Relaxed structures from a DFT study of the reaction O-H* + VOCl3 → O-VOCl2* + HCl (first ligand exchange) on α-cristobalite SiO2(101) with 4.9 single silanols per nm²

They can include metastable forms and reference structures, such as a clean host or a free molecule. Learned potentials proposed many of the starting structures, and made any amorphous part.

A slab (Cl2H15O65Si32V), relaxed in r2SCAN+rVV10 with the first 40 atoms held:
115
Lattice="12.8567 0 0 -2.0524 12.6918 0 0 0 25" pbc="T T F"
H 7.08 2.814 6
H 3.353 5.987 6
H -0.375 9.16 6
H 8.755 12.333 6
H 1.73 0.184 6.474
H 10.859 3.357 6.474
H 7.132 6.53 6.474
H 3.405 9.703 6.474
O 5.86 1.102 7.332
O 2.133 4.275 7.332
O 11.262 7.448 7.332
O 7.535 10.621 7.332
Si 6.589 2.542 7.355
Si 2.862 5.715 7.355
Si -0.866 8.888 7.355
Si 8.264 12.061 7.355
Si 2.254 0.294 7.843
O 9.266 0.518 7.774
Si 11.383 3.467 7.843
O 5.539 3.691 7.774
Si 7.656 6.64 7.843
O 1.812 6.864 7.774
Si 3.929 9.813 7.843
O 10.942 10.037 7.774
O 0 2.816 7.898
O 9.129 5.989 7.898
O 5.402 9.162 7.898
O 1.675 12.335 7.898
Si 5.232 0.017 8.345
O 2.383 1.84 8.29
Si 1.505 3.19 8.345
O 11.512 5.013 8.29
Si 10.634 6.363 8.345
O 7.785 8.186 8.29
Si 6.907 9.536 8.345
O 4.058 11.358 8.29
O 7.806 2.577 8.414
O 4.078 5.75 8.414
O 0.351 8.923 8.414
O 9.48 12.096 8.414
Si 9.109 1.721 8.847
Si 10.776 11.236 8.848
O 10.408 2.678 8.864
Si 5.378 4.891 8.853
O 6.679 5.849 8.862
Si 1.649 8.064 8.853
O 2.951 9.021 8.864
O -0.774 12.188 8.866
O 5.241 0.64 9.835
O 1.539 3.832 9.824
O 10.672 7.016 9.817
O 6.905 10.174 9.831
O 8.949 1.145 10.349
O 5.203 4.302 10.346
O 1.455 7.485 10.348
O 10.535 10.653 10.333
O 0.157 2.129 11.25
O 9.22 5.347 11.212
Si 4.603 0.414 11.298
Si 0.899 3.568 11.276
Si 10.01 6.759 11.259
O 5.498 8.525 11.307
Si 6.291 9.931 11.301
O 1.774 11.687 11.312
O -0.146 4.75 11.622
O 8.991 7.958 11.609
O 3.6 1.623 11.655
O 5.285 11.144 11.681
Si 11.083 10.821 11.845
Si 9.476 1.381 11.862
Si 5.708 4.518 11.872
Si 1.956 7.664 11.878
O -0.308 10.158 11.96
O 10.933 0.744 12.11
O 7.182 3.898 12.099
O 3.428 7.044 12.079
O 9.593 2.947 12.226
O 5.83 6.085 12.228
O -1.613 12.378 12.238
Si 8.721 4.3 12.349
O 2.066 9.225 12.287
O 5.8 0.45 12.392
Si 12.489 1.078 12.374
O 2.062 3.614 12.398
O 11.173 6.759 12.383
Si 4.961 7.438 12.393
O 7.48 9.964 12.392
Si 1.201 10.586 12.351
Si 5.096 12.338 12.742
O 8.413 0.632 12.827
Si 3.385 2.768 12.789
O 4.672 3.745 12.842
Si -0.37 5.892 12.751
O 0.913 6.872 12.832
Si 8.779 9.077 12.762
O 10.069 10.052 12.842
O -0.143 1.725 13.849
O 8.932 4.979 13.815
O 1.314 11.282 13.812
O 5.083 8.035 13.892
H 0.757 1.676 14.199
O 3.034 2.119 14.232
H 9.828 4.921 14.174
O -0.735 5.208 14.183
H 5.969 8.177 14.245
O 8.433 8.366 14.182
H 8.765 7.474 14.328
O 4.918 11.696 14.251
H -0.264 4.407 14.432
H 1.3 10.727 14.596
H 3.679 1.54 14.662
O 5.102 0.458 15.54
V 4.081 11.98 15.74
Cl 3.038 10.207 16.391
Cl 5.491 12.582 17.231

A slab (Cl2H15O65Si32V), relaxed in r2SCAN+rVV10 with the first 40 atoms held:
115
Lattice="12.8567 0 0 -2.0524 12.6918 0 0 0 25" pbc="T T F"
H 7.08 2.814 6
H 3.353 5.987 6
H -0.375 9.16 6
H 8.755 12.333 6
H 1.73 0.184 6.474
H 10.859 3.357 6.474
H 7.132 6.53 6.474
H 3.405 9.703 6.474
O 5.86 1.102 7.332
O 2.133 4.275 7.332
O 11.262 7.448 7.332
O 7.535 10.621 7.332
Si 6.589 2.542 7.355
Si 2.862 5.715 7.355
Si -0.866 8.888 7.355
Si 8.264 12.061 7.355
Si 2.254 0.294 7.843
O 9.266 0.518 7.774
Si 11.383 3.467 7.843
O 5.539 3.691 7.774
Si 7.656 6.64 7.843
O 1.812 6.864 7.774
Si 3.929 9.813 7.843
O 10.942 10.037 7.774
O 0 2.816 7.898
O 9.129 5.989 7.898
O 5.402 9.162 7.898
O 1.675 12.335 7.898
Si 5.232 0.017 8.345
O 2.383 1.84 8.29
Si 1.505 3.19 8.345
O 11.512 5.013 8.29
Si 10.634 6.363 8.345
O 7.785 8.186 8.29
Si 6.907 9.536 8.345
O 4.058 11.358 8.29
O 7.806 2.577 8.414
O 4.078 5.75 8.414
O 0.351 8.923 8.414
O 9.48 12.096 8.414
Si 1.646 8.063 8.847
Si 10.777 11.239 8.846
Si 9.108 1.72 8.851
O 10.409 2.676 8.863
Si 5.378 4.893 8.855
O 6.68 5.848 8.864
O 2.95 9.019 8.867
O -0.771 12.188 8.866
O 5.26 0.63 9.844
O 1.543 3.838 9.819
O 10.648 7.014 9.82
O 6.936 10.154 9.834
O 8.943 1.136 10.347
O 1.413 7.475 10.333
O 10.554 10.666 10.336
O 5.191 4.327 10.356
O 0.163 2.116 11.225
Si 4.649 0.378 11.313
Si 0.902 3.556 11.267
O 9.255 5.334 11.26
Si 10.021 6.76 11.284
O 5.49 8.511 11.292
Si 6.307 9.91 11.297
O 1.812 11.647 11.294
O -0.144 4.727 11.63
O 5.303 11.13 11.635
O 3.629 1.571 11.686
O 8.999 7.95 11.657
Si 1.953 7.613 11.849
Si 11.093 10.839 11.848
Si 9.471 1.354 11.864
Si 5.713 4.516 11.881
O 3.431 6.99 11.972
O -0.296 10.167 11.971
O 10.941 0.725 12.086
O 7.183 3.885 12.068
O 9.583 2.917 12.236
O 5.823 6.075 12.292
O 2.088 9.178 12.268
Si 1.228 10.537 12.302
O -1.582 12.394 12.255
O 5.812 0.368 12.436
Si 12.488 1.081 12.359
O 2.078 3.585 12.375
Si 8.719 4.277 12.37
O 11.216 6.772 12.37
Si 4.94 7.422 12.364
O 7.474 9.918 12.413
O 8.433 0.581 12.834
Si 3.397 2.748 12.779
O 4.683 3.72 12.844
Si -0.361 5.871 12.761
O 0.944 6.829 12.834
Si 8.81 9.083 12.807
O 10.073 10.093 12.84
Si 5.124 12.26 12.782
O -0.168 1.761 13.826
O 1.385 11.163 13.82
O 8.843 4.911 13.856
O 5.088 7.995 13.874
H 4.691 8.842 14.1
H 0.716 1.697 14.209
O 3.013 2.126 14.233
H 9.729 5.069 14.203
O -0.728 5.178 14.183
O 4.927 11.558 14.235
O 8.692 8.456 14.288
H -0.384 4.295 14.353
H 8.035 7.771 14.438
H 3.644 1.575 14.701
H 5.688 11.544 14.821
O -0.168 9.538 15.268
V 0.953 10.614 15.418
Cl 2.655 9.686 16.342
Cl 0.204 12.278 16.563
